Relaxed structures from a DFT study of an O vacancy near the interface of amorphous ZrO2 on amorphous Al2O3

They can include metastable forms and reference structures, such as a clean host or a free molecule. Learned potentials proposed many of the starting structures, and made any amorphous part.

A periodic cell (Al52O157Zr40, charge +1, net moment 1 μB), relaxed in r2SCAN:
249
Lattice="11 0 0 0 11 0 0 0 23.5601" pbc="T T T"
O 0.736 4.457 0.071
Zr 0.054 6.498 0.165
Zr 1.123 9.421 0.328
Zr 4.61 2.196 0.422
O 2.372 0.103 0.499
O 9.628 3.051 0.472
O 3.821 5.329 0.489
O 7.101 7.197 0.49
Zr 8.123 1.808 0.813
Zr 4.438 9.925 1
O 10.07 8.15 1.107
Zr 8.105 8.8 1.075
O 1.554 7.534 1.405
O 4.395 7.704 1.398
O 8.534 10.919 1.397
O 7.522 4.922 1.537
O 0.84 1.823 1.579
O 6.272 9.711 1.697
Zr 5.414 5.718 1.867
O 4.383 1.02 2.016
O 5.026 3.625 2.022
Zr 0.073 3.696 2.092
O 10.319 5.696 2.09
O 0.703 9.914 2.244
Zr 2.072 0.539 2.707
O 7.037 1.679 2.74
O 3.297 9.816 2.686
O 1.774 4.114 2.884
Zr 0.04 7.937 3.035
O 8.373 8.944 3.157
Zr 7.329 10.704 3.241
Zr 8.452 5.34 3.299
O 4.006 6.022 3.318
O 6.737 6.638 3.324
Zr 3.054 7.844 3.283
O 9.601 3.482 3.549
Zr 5.125 2.408 3.619
O 3.263 1.644 4.108
O 1.453 6.675 4.071
O 7.153 3.956 4.158
O 9.474 6.955 4.292
O 0.958 0.736 4.432
O 8.831 0.47 4.46
Zr 2.604 4.96 4.468
O 6.168 9.755 4.609
O 4.5 4.017 4.768
Zr 7.417 7.895 4.824
O 0.171 8.992 4.849
Zr 8.443 2.42 4.937
O 3.652 8.27 5.166
O 6.285 1.988 5.428
O 1.633 3.437 5.546
Zr 10.482 10.792 5.514
O 7.623 5.98 5.737
Zr 2.285 1.486 5.944
O 8.854 9.046 5.895
Zr 6.155 4.338 5.955
Zr 10.392 7.534 6.149
O 10.088 1.909 6.201
Zr 4.76 9.471 6.238
O 4.111 0.452 6.322
O 10.415 5.506 6.465
O 2.503 5.679 6.557
O 7.978 3.465 6.704
O 6.467 8.335 6.666
O 1.302 10.909 6.799
O 4.785 3.314 7.265
Zr 0.892 4.255 7.269
O 7.745 0.782 7.534
Zr 5.668 1.415 7.494
O 0.901 8.158 7.462
Zr 8.574 5.289 7.602
O 9.91 10.523 7.586
Zr 7.826 9.639 7.651
O 1.664 2.421 7.889
O 6.431 5.256 7.862
O 9.151 7.417 7.882
Zr 2.576 7.093 7.997
O 3.64 8.862 8.018
O 5.804 10.362 8.017
Zr 9.483 1.69 8.165
O 10.063 3.785 8.391
Zr 0.717 10.014 8.525
O 1.258 5.636 8.748
O 3.975 1.065 8.957
Zr 5.078 4.297 9.031
O 6.175 2.476 9.239
O 4.098 6.143 9.391
O 0.011 0.863 9.478
O 8.558 5.583 9.626
O 8.382 9.409 9.568
Zr 4.284 10.112 9.614
Zr 2.218 1.861 9.82
O 3.157 3.762 9.78
O 2.165 10.513 9.908
Zr 9.456 7.483 10.01
O 8.907 2.215 10.079
O 0.038 8.788 10.072
O 2.268 7.478 10.231
O 5.779 8.559 10.178
Zr 9.583 4.064 10.631
Zr 2.047 5.363 10.589
O 0.797 3.707 10.672
O 5.772 0.014 10.791
Zr 5.589 1.974 11.13
O 5.562 4.131 11.082
O 10.637 6.109 11.141
Zr 4.502 7.302 11.087
Zr 7.247 9.69 11.249
Zr 10.159 0.876 11.449
O 3.657 1.721 11.478
O 3.663 9.131 11.49
Zr 1.541 9.002 11.623
O 8.427 7.911 11.652
O 1.248 1.456 11.79
O 8.199 0.407 11.951
O 8.239 4.491 12.163
O 3.224 6.005 12.209
O 6.169 6.612 12.222
O 10.129 2.742 12.272
Al 6.522 4.876 12.298
O 10.918 10.141 12.309
Al 0.84 3.18 12.406
Al 2.714 1.257 12.935
Al 10.758 6.316 12.917
O 6.449 2.167 12.951
O 1.121 7.497 13.04
O 0.682 4.816 13.2
Al 7.532 7.396 13.17
O 6.935 9.148 13.21
O 2.093 10.488 13.398
Al 8.1 1.395 13.536
O 2.196 2.928 13.561
O 9.094 6.356 13.713
O 4.226 0.672 13.826
Al 2.754 6.63 13.841
O 9.799 0.776 13.87
O 6.61 4.671 14.057
Al 0.296 10.709 14.075
Al 8.394 4.592 14.163
O 3.544 8.224 14.168
Al 5.597 1.57 14.417
Al 3.565 10.04 14.437
O 8.635 2.862 14.481
O 7.012 0.517 14.73
O 4.37 5.904 14.667
Al 1.525 4.097 14.861
O 6.765 7.333 14.927
Al 6.845 9.753 14.876
O 0.844 1.216 15.083
Al 10.207 2.144 15.112
Al 4.908 7.572 15.206
Al 5.392 4.657 15.317
O 1.936 5.843 15.26
O 10.807 9.655 15.402
O 10.824 3.855 15.485
O 5.176 9.524 15.46
O 5.197 2.865 15.558
O 8.22 9.196 15.832
O 8.416 5.231 15.975
O 3.029 10.785 15.958
Al 8.199 7.322 16.095
Al 2.173 1.331 16.237
O 2.378 3.192 16.179
O 9.977 7.091 16.383
O 9.624 1.228 16.511
Al 10.227 5.198 16.618
Al 9.32 10.426 16.552
Al 0.054 8.463 16.686
O 4.326 7.387 16.869
Al 2.235 6.248 17.006
O 5.843 4.91 17.067
Al 4.345 10.298 17.168
Al 5.479 2.425 17.319
O 1.621 7.921 17.34
O 5.259 0.756 17.384
O 7.223 2.853 17.535
Al 7.631 4.659 17.509
O 0.694 5.51 17.556
O 7.363 7.169 17.685
Al 8.483 1.656 17.752
O 10.338 9.689 17.823
O 8.009 10.973 17.811
O 2.457 1.535 17.941
Al 2.515 3.379 17.969
Al 5.621 7.636 18.013
O 9.55 4.357 18.096
O 3.173 5.183 18.079
O 5.553 9.363 18.215
O 2.983 10.056 18.396
O 4.376 3.162 18.58
Al 4.883 4.982 18.632
Al 2.131 8.647 18.879
Al 6.92 10.208 18.921
O 1.139 3.54 19.128
Al 0.118 5.047 19.23
O 9.107 2.045 19.322
O 7.597 5.11 19.257
Al 2.668 0.487 19.442
O 5.316 6.579 19.364
Al 10.675 10.356 19.43
Al 8.023 6.942 19.454
O 9.755 6.814 19.649
O 0.841 0.607 19.73
O 7.688 8.82 19.717
Al 8.785 3.82 19.769
O 0.673 8.965 19.848
O 1.112 6.207 20.211
O 3.041 7.892 20.163
O 6.687 0.409 20.276
Al 0.968 2.284 20.358
O 5.329 4.407 20.437
O 2.724 1.979 20.467
Al 3.957 3.19 20.567
Al 0.005 7.531 20.615
O 9.427 10.775 20.576
Al 8.246 1.266 20.719
O 10.23 4.216 20.719
O 3.731 10.612 20.765
Al 2.689 6.285 21.006
O 7.814 3.024 21.061
Al 5.745 6.045 21.145
O 7.291 6.928 21.186
O 2.967 4.506 21.332
Al 5.264 0.263 21.442
Al 7.252 8.665 21.424
Al 3.967 8.861 21.356
O 5.041 2.197 21.595
O 5.661 9.34 21.685
Al 6.349 3.432 21.841
O 4.359 6.921 21.906
O 0.418 2.364 22.056
O 0.072 8.036 22.323
Al 9.5 10.617 22.328
O 8.438 1 22.5
Al 10.342 3.818 22.511
O 6.38 5.039 22.575
O 8.407 9.26 22.614
O 2.002 6.352 22.707
O 9.428 5.473 22.916
O 3.134 8.854 23.036
O 0.066 10.919 23.025
Al 2.503 4.503 23.102
O 5.108 0.321 23.225
Al 1.268 1.458 23.412
O 2.748 2.727 23.413
O 6.551 2.678 23.52
Al 7.76 5.671 23.468
Al 3.455 7.057 23.554

A periodic cell (Al52O157Zr40, charge +2), relaxed in HSE06:
249
Lattice="11 0 0 0 11 0 0 0 23.5601" pbc="T T T"
O 0.744 4.465 0.105
Zr 0.069 6.496 0.181
Zr 4.622 2.205 0.426
Zr 1.131 9.418 0.359
O 2.351 0.095 0.539
O 9.639 3.037 0.498
O 3.865 5.328 0.49
O 7.084 7.18 0.499
Zr 8.125 1.8 0.804
Zr 8.063 8.796 1.049
Zr 4.446 9.945 0.989
O 10.024 8.134 1.117
O 1.486 7.558 1.443
O 4.394 7.697 1.398
O 8.511 10.915 1.393
O 7.511 4.924 1.543
O 0.877 1.846 1.635
O 6.266 9.701 1.704
Zr 5.444 5.703 1.863
O 4.375 1.027 2.012
O 5.031 3.623 2.038
Zr 0.067 3.714 2.114
O 10.305 5.716 2.111
O 0.719 9.848 2.314
Zr 2.089 0.531 2.733
O 3.309 9.799 2.663
O 7.028 1.655 2.756
O 1.71 4.209 2.967
Zr 10.891 7.938 3.027
O 8.408 8.924 3.133
Zr 3.125 7.826 3.231
Zr 7.364 10.692 3.233
Zr 8.425 5.327 3.31
O 4.038 6.047 3.333
O 6.75 6.636 3.321
O 9.583 3.486 3.546
Zr 5.124 2.403 3.622
O 1.494 6.867 3.968
O 3.265 1.636 4.109
O 7.139 3.947 4.153
O 9.474 6.943 4.285
O 8.836 0.465 4.461
O 0.981 0.719 4.451
Zr 2.636 4.978 4.517
O 6.215 9.756 4.605
O 4.482 4.025 4.766
Zr 7.421 7.893 4.833
O 0.104 8.976 4.82
Zr 8.431 2.413 4.93
O 3.73 8.295 5.072
O 6.275 2.015 5.44
Zr 10.487 10.804 5.519
O 1.687 3.446 5.57
O 7.619 5.976 5.725
O 8.845 9.021 5.908
Zr 2.291 1.473 5.961
Zr 6.164 4.314 5.963
O 10.068 1.889 6.19
Zr 10.392 7.54 6.188
Zr 4.776 9.468 6.225
O 4.106 0.443 6.315
O 10.427 5.52 6.453
O 2.445 5.753 6.503
O 7.997 3.475 6.671
O 6.468 8.341 6.651
O 1.275 10.914 6.806
O 4.802 3.318 7.271
Zr 0.884 4.248 7.268
Zr 5.65 1.409 7.512
O 0.895 8.174 7.465
O 7.729 0.796 7.556
Zr 8.585 5.283 7.589
Zr 7.815 9.661 7.641
O 9.886 10.531 7.569
O 1.661 2.417 7.889
O 6.452 5.224 7.853
O 9.17 7.39 7.879
Zr 2.555 7.11 8.018
O 3.664 8.831 7.984
O 5.798 10.358 7.994
Zr 9.477 1.692 8.166
O 10.069 3.78 8.357
Zr 0.678 10.033 8.543
O 1.299 5.591 8.73
O 3.97 1.041 8.944
Zr 5.105 4.287 9.04
O 6.153 2.459 9.245
O 4.101 6.116 9.408
O 10.987 0.848 9.473
O 8.347 9.376 9.539
O 8.574 5.572 9.601
Zr 4.282 10.094 9.602
Zr 2.237 1.855 9.817
O 3.191 3.732 9.771
O 2.161 10.501 9.872
Zr 9.442 7.471 10.011
O 8.933 2.235 10.065
O 0.024 8.781 10.064
O 2.257 7.455 10.189
O 5.759 8.564 10.181
Zr 9.595 4.077 10.635
Zr 2.103 5.339 10.562
O 0.826 3.729 10.67
O 5.767 0.007 10.768
Zr 5.58 1.96 11.137
O 5.579 4.11 11.078
O 10.607 6.108 11.136
Zr 4.506 7.299 11.088
Zr 7.242 9.689 11.24
Zr 10.163 0.893 11.458
O 3.658 1.704 11.469
O 3.633 9.11 11.453
O 8.413 7.915 11.634
Zr 1.526 8.991 11.612
O 1.256 1.464 11.762
O 8.206 0.4 11.926
O 8.248 4.491 12.144
O 10.145 2.757 12.247
O 3.221 6.016 12.194
O 6.167 6.604 12.203
Al 6.534 4.869 12.29
O 10.938 10.156 12.291
Al 0.851 3.189 12.398
Al 2.709 1.253 12.932
O 6.445 2.151 12.941
Al 10.758 6.309 12.908
O 1.116 7.498 13.012
O 0.684 4.817 13.205
Al 7.529 7.392 13.159
O 6.935 9.146 13.189
O 2.094 10.489 13.395
Al 8.097 1.387 13.525
O 2.187 2.919 13.56
O 9.091 6.352 13.703
O 4.221 0.675 13.823
O 9.812 0.79 13.834
Al 2.759 6.626 13.839
O 6.618 4.675 14.047
Al 0.299 10.712 14.072
Al 8.399 4.595 14.163
O 3.541 8.224 14.163
Al 5.599 1.56 14.416
Al 3.564 10.044 14.442
O 8.639 2.861 14.455
O 7.013 0.503 14.711
O 4.377 5.905 14.656
Al 1.513 4.094 14.863
O 6.77 7.348 14.917
Al 6.843 9.736 14.864
O 0.834 1.214 15.088
Al 10.203 2.145 15.103
Al 4.905 7.575 15.202
Al 5.399 4.658 15.31
O 1.938 5.84 15.258
O 5.172 9.527 15.448
O 10.797 9.66 15.398
O 10.813 3.856 15.488
O 5.208 2.863 15.552
O 8.215 9.197 15.835
O 8.416 5.23 15.98
O 3.034 10.797 15.961
Al 8.201 7.325 16.093
Al 2.165 1.335 16.238
O 2.366 3.19 16.182
O 9.976 7.096 16.384
O 9.599 1.228 16.49
Al 10.22 5.199 16.627
Al 9.315 10.428 16.554
Al 0.049 8.471 16.686
O 4.342 7.383 16.863
Al 2.216 6.245 17.006
O 5.84 4.903 17.064
Al 4.343 10.311 17.172
Al 5.48 2.435 17.318
O 1.614 7.921 17.346
O 5.262 0.764 17.399
O 7.223 2.862 17.544
Al 7.626 4.671 17.52
O 0.683 5.511 17.569
Al 8.477 1.66 17.748
O 7.369 7.156 17.685
O 10.348 9.706 17.821
O 8.013 10.976 17.818
O 2.441 1.538 17.943
Al 2.507 3.38 17.971
Al 5.63 7.636 18.006
O 9.547 4.365 18.111
O 3.161 5.186 18.074
O 5.55 9.364 18.205
O 2.98 10.059 18.403
O 4.367 3.17 18.575
Al 4.868 4.987 18.617
Al 2.123 8.651 18.884
Al 6.909 10.217 18.911
O 1.143 3.546 19.147
Al 0.115 5.047 19.246
O 9.104 2.038 19.32
O 7.598 5.112 19.273
Al 2.66 0.495 19.44
O 5.313 6.577 19.355
Al 10.676 10.364 19.433
Al 8.027 6.942 19.458
O 9.754 6.815 19.684
O 7.675 8.825 19.705
O 0.84 0.612 19.751
Al 8.785 3.812 19.771
O 0.664 8.965 19.856
O 1.104 6.2 20.245
O 3.023 7.897 20.181
O 6.686 0.4 20.288
Al 0.975 2.291 20.377
O 5.323 4.406 20.432
O 2.73 1.983 20.468
Al 3.954 3.199 20.567
Al 0.009 7.535 20.637
O 9.435 10.772 20.594
Al 8.249 1.258 20.717
O 10.231 4.191 20.738
O 3.729 10.618 20.768
Al 2.687 6.285 21.018
O 7.811 3.008 21.057
Al 5.759 6.04 21.122
O 7.287 6.945 21.185
Al 5.257 0.27 21.441
O 2.97 4.51 21.354
Al 7.241 8.681 21.405
Al 3.96 8.876 21.352
O 5.033 2.208 21.611
O 5.652 9.348 21.702
Al 6.352 3.429 21.832
O 4.372 6.921 21.891
O 0.438 2.361 22.09
Al 9.501 10.615 22.342
O 0.099 8.032 22.358
O 8.447 1.004 22.508
Al 10.352 3.811 22.531
O 6.404 5.035 22.556
O 8.393 9.262 22.615
O 2.025 6.353 22.744
O 9.445 5.47 22.945
Al 2.518 4.508 23.119
O 3.143 8.857 23.054
O 0.052 10.901 23.086
O 5.088 0.335 23.227
O 2.761 2.733 23.447
Al 1.271 1.472 23.456
O 6.557 2.675 23.526
Al 7.768 5.667 23.464
Al 3.515 7.048 23.52

A periodic cell (Al52O157Zr40, charge +2), relaxed in HSE06:
249
Lattice="11 0 0 0 11 0 0 0 23.5601" pbc="T T T"
O 0.734 4.491 0.101
Zr 0.052 6.515 0.178
Zr 1.136 9.457 0.316
Zr 4.616 2.218 0.438
O 2.332 0.129 0.507
O 9.614 3.053 0.505
O 3.909 5.343 0.496
O 6.987 7.151 0.497
Zr 8.099 1.79 0.789
O 9.902 8.121 1.006
Zr 7.962 8.795 0.984
Zr 4.426 9.985 1.021
O 4.342 7.714 1.442
O 8.482 10.899 1.353
O 1.366 7.622 1.492
O 0.853 1.884 1.627
O 7.475 4.926 1.572
O 6.242 9.696 1.741
Zr 5.443 5.731 1.921
O 4.331 1.017 2.008
O 5.01 3.619 2.073
Zr 0.018 3.745 2.102
O 10.24 5.727 2.087
O 0.588 9.934 2.237
O 3.187 9.796 2.627
Zr 2.019 0.562 2.743
O 6.957 1.589 2.693
Zr 10.668 8.112 2.919
O 1.691 4.233 2.95
O 8.529 8.909 3.068
Zr 3.021 7.838 3.207
Zr 8.41 5.348 3.346
O 6.78 6.693 3.322
Zr 7.433 10.687 3.252
O 3.974 6.074 3.364
Zr 5.132 2.362 3.625
O 9.616 3.533 3.594
O 1.328 6.873 3.983
O 3.243 1.647 4.109
O 7.146 3.917 4.138
O 9.55 6.948 4.338
O 8.925 0.57 4.354
O 0.966 0.684 4.467
Zr 2.652 4.871 4.501
O 6.2 9.748 4.548
O 4.489 4.011 4.777
O 0.114 8.989 4.789
Zr 7.564 7.903 4.897
Zr 8.486 2.445 4.983
O 3.595 8.365 5.032
O 6.309 2.004 5.444
O 1.722 3.408 5.622
Zr 10.409 10.735 5.582
O 7.62 5.947 5.663
Zr 0.311 7.149 5.76
O 8.707 9.351 5.805
Zr 2.282 1.389 5.968
Zr 6.189 4.282 5.97
Zr 4.809 9.442 6.151
O 4.121 0.404 6.292
O 10.095 1.882 6.255
O 2.092 5.979 6.282
O 10.407 5.496 6.513
O 6.464 8.276 6.595
O 8.024 3.525 6.685
O 1.265 10.825 6.8
O 4.832 3.292 7.28
Zr 0.796 4.109 7.308
Zr 5.68 1.359 7.514
O 0.934 8.111 7.477
O 7.728 0.789 7.569
Zr 8.559 5.436 7.565
O 9.882 10.519 7.63
Zr 7.849 9.538 7.664
O 6.431 5.253 7.824
O 1.69 2.325 7.905
O 8.871 7.518 7.966
O 3.721 8.764 7.969
O 5.82 10.297 7.958
Zr 2.586 7.109 8.102
Zr 9.444 1.644 8.222
O 10.076 3.73 8.41
Zr 0.651 9.998 8.551
O 1.499 5.388 8.654
O 4.006 0.984 8.941
Zr 5.156 4.246 9.049
O 6.178 2.423 9.253
O 4.158 6.078 9.438
O 0.005 0.818 9.508
O 8.592 5.554 9.596
O 8.428 9.496 9.632
Zr 4.321 10.042 9.578
Zr 2.263 1.788 9.832
O 3.268 3.657 9.811
O 2.181 10.455 9.856
Zr 9.401 7.499 9.993
O 8.939 2.202 10.115
O 2.188 7.378 10.102
O 0.037 8.749 10.076
O 5.823 8.53 10.173
Zr 9.615 4.073 10.632
Zr 2.165 5.262 10.563
O 0.871 3.686 10.667
O 5.771 10.973 10.773
Zr 5.595 1.926 11.144
O 5.622 4.083 11.09
O 10.609 6.074 11.108
Zr 4.606 7.247 11.098
Zr 7.276 9.701 11.264
O 3.64 9.015 11.399
Zr 10.168 0.884 11.477
O 3.678 1.64 11.48
O 8.407 7.9 11.644
Zr 1.526 8.964 11.597
O 1.273 1.432 11.784
O 8.204 0.411 11.969
O 8.278 4.472 12.163
O 3.247 6.02 12.173
O 6.205 6.566 12.229
O 10.178 2.752 12.262
Al 6.568 4.824 12.315
O 10.955 10.131 12.299
Al 0.882 3.165 12.4
Al 2.724 1.226 12.946
Al 10.774 6.285 12.874
O 6.447 2.148 12.956
O 1.133 7.477 12.99
O 0.73 4.809 13.187
Al 7.558 7.38 13.175
O 6.952 9.129 13.213
O 2.118 10.458 13.4
Al 8.106 1.381 13.55
O 2.225 2.911 13.558
O 9.12 6.34 13.705
O 4.239 0.653 13.835
O 9.827 0.776 13.846
Al 2.769 6.617 13.822
O 6.641 4.644 14.07
Al 0.318 10.695 14.07
Al 8.428 4.584 14.177
O 3.562 8.208 14.156
Al 5.607 1.551 14.422
O 8.657 2.849 14.471
Al 3.582 10.026 14.455
O 4.393 5.879 14.639
O 7.019 0.499 14.735
Al 1.535 4.097 14.854
O 6.782 7.324 14.926
Al 6.85 9.73 14.878
O 0.863 1.208 15.07
Al 10.23 2.14 15.096
Al 4.918 7.548 15.194
Al 5.407 4.633 15.316
O 1.956 5.844 15.253
O 10.812 9.656 15.403
O 10.832 3.861 15.475
O 5.18 9.51 15.46
O 5.213 2.833 15.579
O 8.225 9.19 15.843
O 8.436 5.226 15.983
O 3.058 10.805 15.97
Al 8.213 7.32 16.095
Al 2.177 1.34 16.236
O 2.374 3.192 16.179
O 9.984 7.096 16.393
O 9.64 1.232 16.496
Al 9.327 10.431 16.55
Al 10.239 5.202 16.627
Al 0.056 8.47 16.694
O 4.325 7.348 16.849
Al 2.247 6.257 17
O 5.845 4.898 17.064
Al 4.339 10.311 17.191
Al 5.497 2.413 17.344
O 1.624 7.928 17.351
O 5.298 0.736 17.483
Al 7.631 4.681 17.52
O 7.239 2.866 17.551
O 0.702 5.523 17.567
Al 8.508 1.675 17.739
O 7.365 7.139 17.675
O 10.351 9.708 17.823
O 8.018 10.998 17.795
O 2.443 1.543 17.943
Al 2.507 3.385 17.97
Al 5.621 7.613 17.99
O 9.562 4.376 18.115
O 3.164 5.177 18.076
O 5.53 9.336 18.194
O 2.974 10.071 18.414
O 4.369 3.16 18.575
Al 4.868 4.973 18.615
Al 2.121 8.662 18.889
Al 6.872 10.256 18.86
O 1.141 3.556 19.144
Al 0.12 5.06 19.243
O 9.128 2.042 19.318
O 7.605 5.121 19.273
O 5.299 6.568 19.341
Al 2.649 0.51 19.448
Al 8.035 6.962 19.437
Al 10.669 10.374 19.432
O 7.673 8.86 19.645
O 9.761 6.833 19.673
O 0.829 0.626 19.752
Al 8.788 3.817 19.767
O 0.663 8.98 19.856
O 3.016 7.912 20.193
O 6.676 0.411 20.272
O 1.103 6.205 20.267
Al 0.955 2.306 20.376
O 5.312 4.406 20.425
O 2.711 2.001 20.476
Al 3.938 3.211 20.581
Al 0.011 7.549 20.632
O 9.425 10.774 20.591
Al 8.244 1.258 20.697
O 10.227 4.204 20.74
O 3.714 10.642 20.776
O 7.8 3.001 21.032
Al 2.689 6.302 21.036
Al 5.777 6.045 21.097
O 7.279 6.986 21.141
Al 7.226 8.72 21.333
Al 3.957 8.902 21.348
Al 5.253 0.286 21.441
O 2.968 4.531 21.375
O 5.021 2.214 21.616
O 5.646 9.373 21.673
Al 6.348 3.431 21.815
O 4.392 6.93 21.879
O 0.426 2.383 22.093
O 0.123 8.052 22.348
Al 9.478 10.619 22.34
O 8.428 1.014 22.494
Al 10.337 3.831 22.532
O 6.441 5.039 22.508
O 8.348 9.274 22.581
O 2.052 6.384 22.787
O 9.424 5.483 22.948
Al 2.526 4.538 23.141
O 3.169 8.873 23.061
O 0.035 10.915 23.059
O 5.096 0.342 23.237
Al 1.268 1.509 23.452
O 6.544 2.697 23.522
O 2.759 2.765 23.462
Al 7.748 5.651 23.495
Al 3.58 7.061 23.504

A periodic cell (Al52O157Zr40, charge +1, net moment 1 μB), relaxed in HSE06:
249
Lattice="11 0 0 0 11 0 0 0 23.5601" pbc="T T T"
O 0.724 4.492 0.093
Zr 0.039 6.517 0.176
Zr 1.13 9.46 0.307
Zr 4.609 2.216 0.437
O 2.327 0.131 0.494
O 9.604 3.051 0.498
O 3.892 5.344 0.491
O 6.98 7.157 0.477
Zr 8.09 1.788 0.788
O 9.888 8.116 1.003
Zr 7.954 8.796 0.987
Zr 4.417 9.984 1.021
O 8.479 10.899 1.337
O 4.334 7.714 1.437
O 1.358 7.628 1.457
O 0.847 1.889 1.619
O 7.461 4.93 1.565
O 6.233 9.702 1.734
Zr 5.428 5.728 1.923
O 4.325 1.011 1.997
O 5 3.612 2.058
Zr 0.004 3.749 2.107
O 10.228 5.72 2.072
O 0.58 9.944 2.215
O 3.177 9.798 2.626
Zr 2.01 0.565 2.742
O 6.95 1.591 2.662
Zr 10.677 8.121 2.918
O 1.668 4.247 2.956
O 8.511 8.923 3.062
Zr 3.021 7.843 3.225
Zr 8.395 5.355 3.347
O 6.764 6.701 3.306
Zr 7.424 10.693 3.257
O 3.968 6.072 3.366
Zr 5.133 2.354 3.623
O 9.596 3.538 3.587
O 1.304 6.94 3.944
O 3.246 1.632 4.099
O 7.123 3.927 4.132
O 8.92 0.578 4.34
O 9.526 6.955 4.314
O 0.961 0.693 4.456
Zr 2.651 4.859 4.511
O 6.192 9.74 4.538
O 4.482 3.984 4.752
O 0.091 9.012 4.762
Zr 7.551 7.917 4.889
Zr 8.464 2.451 4.989
O 3.59 8.359 5.049
O 6.324 1.962 5.407
O 1.727 3.384 5.615
O 7.602 5.966 5.65
Zr 10.404 10.741 5.574
Zr 0.281 7.151 5.767
O 8.701 9.361 5.795
Zr 2.291 1.391 5.97
Zr 6.164 4.328 5.961
O 10.077 1.883 6.244
O 1.947 5.912 6.197
Zr 4.805 9.44 6.179
O 4.133 0.408 6.291
O 10.362 5.482 6.499
O 6.473 8.291 6.601
O 7.993 3.541 6.668
O 1.271 10.841 6.786
O 4.856 3.281 7.242
Zr 0.806 4.154 7.287
O 0.931 8.12 7.411
Zr 5.706 1.368 7.505
O 7.756 0.79 7.574
Zr 8.549 5.434 7.57
O 9.908 10.495 7.627
Zr 7.862 9.544 7.664
O 6.453 5.26 7.836
O 1.67 2.342 7.9
Zr 2.693 7.063 8.047
O 8.873 7.52 7.966
O 3.705 8.819 7.971
O 5.834 10.307 7.962
Zr 9.489 1.633 8.224
O 10.085 3.735 8.407
Zr 0.695 9.929 8.511
O 1.489 5.445 8.653
O 4.002 0.997 8.935
Zr 5.13 4.278 9.01
O 6.17 2.443 9.231
O 0.017 0.797 9.502
O 4.164 6.065 9.525
O 8.601 5.558 9.598
O 8.429 9.495 9.636
Zr 4.312 10.06 9.585
Zr 2.245 1.78 9.813
O 3.262 3.644 9.785
O 2.178 10.453 9.849
Zr 9.402 7.498 9.996
O 8.948 2.199 10.103
O 0.066 8.709 10.059
O 2.313 7.393 10.2
O 5.783 8.541 10.192
Zr 2.212 5.274 10.549
Zr 9.623 4.077 10.624
O 5.787 0 10.748
O 0.873 3.717 10.678
Zr 5.569 1.953 11.112
O 5.616 4.087 11.069
O 10.59 6.083 11.126
Zr 4.529 7.293 11.143
Zr 7.259 9.7 11.254
Zr 10.169 0.874 11.455
O 3.659 1.637 11.473
O 3.639 9.102 11.464
O 8.39 7.9 11.641
Zr 1.535 8.96 11.593
O 1.259 1.437 11.78
O 8.212 0.399 11.964
O 10.165 2.745 12.25
O 8.266 4.481 12.159
O 3.238 5.97 12.226
O 6.174 6.577 12.24
Al 6.55 4.842 12.292
O 10.945 10.123 12.29
Al 0.867 3.175 12.396
Al 2.709 1.227 12.937
O 6.438 2.136 12.931
Al 10.761 6.287 12.885
O 1.128 7.472 13.009
O 0.676 4.796 13.227
Al 7.533 7.383 13.166
O 6.933 9.133 13.211
O 2.097 10.467 13.412
Al 8.1 1.38 13.528
O 2.205 2.91 13.559
O 9.097 6.35 13.714
O 4.222 0.657 13.835
Al 2.747 6.611 13.839
O 9.816 0.772 13.85
O 6.62 4.64 14.054
Al 8.407 4.583 14.15
Al 0.303 10.693 14.062
O 3.552 8.204 14.16
Al 5.6 1.554 14.398
Al 3.568 10.029 14.448
O 8.646 2.85 14.459
O 7.011 0.502 14.726
O 4.374 5.879 14.67
Al 1.51 4.09 14.856
O 6.763 7.324 14.927
Al 6.838 9.735 14.871
O 0.846 1.205 15.077
Al 10.214 2.134 15.094
Al 4.905 7.547 15.2
Al 5.398 4.629 15.309
O 1.933 5.837 15.265
O 10.797 9.653 15.4
O 10.819 3.842 15.504
O 5.169 9.516 15.462
O 5.208 2.829 15.568
O 8.212 9.188 15.837
O 8.419 5.221 15.977
O 3.046 10.801 15.969
Al 8.199 7.312 16.082
Al 2.167 1.337 16.231
O 2.368 3.189 16.178
O 9.97 7.091 16.391
O 9.622 1.227 16.494
Al 9.315 10.428 16.54
Al 10.221 5.193 16.625
Al 0.04 8.466 16.689
O 4.315 7.363 16.857
Al 2.223 6.249 17.005
O 5.832 4.892 17.061
Al 4.333 10.305 17.182
Al 5.483 2.411 17.334
O 1.609 7.924 17.348
O 5.279 0.736 17.484
Al 7.617 4.675 17.514
O 7.224 2.86 17.55
O 0.68 5.521 17.573
Al 8.493 1.668 17.737
O 7.356 7.139 17.67
O 10.336 9.706 17.818
O 8.005 10.992 17.791
O 2.428 1.538 17.94
Al 2.495 3.38 17.967
Al 5.615 7.616 17.99
O 9.544 4.369 18.112
O 3.149 5.177 18.078
O 5.524 9.338 18.198
O 2.965 10.066 18.408
O 4.355 3.159 18.567
Al 4.855 4.972 18.61
Al 2.112 8.657 18.883
Al 6.867 10.249 18.863
O 1.126 3.552 19.142
Al 0.104 5.057 19.245
O 9.12 2.036 19.313
O 7.591 5.118 19.266
O 5.29 6.567 19.338
Al 2.641 0.505 19.441
Al 8.025 6.956 19.431
Al 10.658 10.369 19.428
O 7.67 8.855 19.644
O 0.82 0.62 19.748
O 9.752 6.825 19.667
Al 8.774 3.813 19.761
O 0.652 8.974 19.847
O 3.006 7.908 20.187
O 6.668 0.408 20.268
O 1.093 6.202 20.262
Al 0.945 2.3 20.372
O 5.298 4.405 20.418
O 2.701 1.998 20.467
Al 3.927 3.209 20.575
Al 0 7.545 20.628
O 9.415 10.77 20.587
Al 8.235 1.255 20.693
O 10.211 4.201 20.735
O 3.704 10.638 20.769
O 7.781 2.997 21.016
Al 2.679 6.299 21.032
Al 5.765 6.042 21.094
O 7.269 6.98 21.133
Al 7.22 8.713 21.334
Al 3.948 8.897 21.343
Al 5.243 0.282 21.435
O 2.957 4.527 21.368
O 5.011 2.21 21.603
O 5.638 9.369 21.657
Al 6.336 3.426 21.811
O 4.381 6.927 21.875
O 0.419 2.385 22.087
O 0.105 8.051 22.338
Al 9.466 10.619 22.34
O 8.42 1.016 22.484
Al 10.327 3.833 22.531
O 6.431 5.035 22.5
O 8.338 9.274 22.576
O 2.041 6.384 22.775
O 9.41 5.48 22.938
O 0.028 10.918 23.045
Al 2.514 4.538 23.136
O 3.163 8.873 23.052
O 5.088 0.337 23.227
Al 1.26 1.51 23.449
O 6.535 2.692 23.509
O 2.753 2.765 23.453
Al 7.736 5.652 23.492
Al 3.563 7.062 23.504
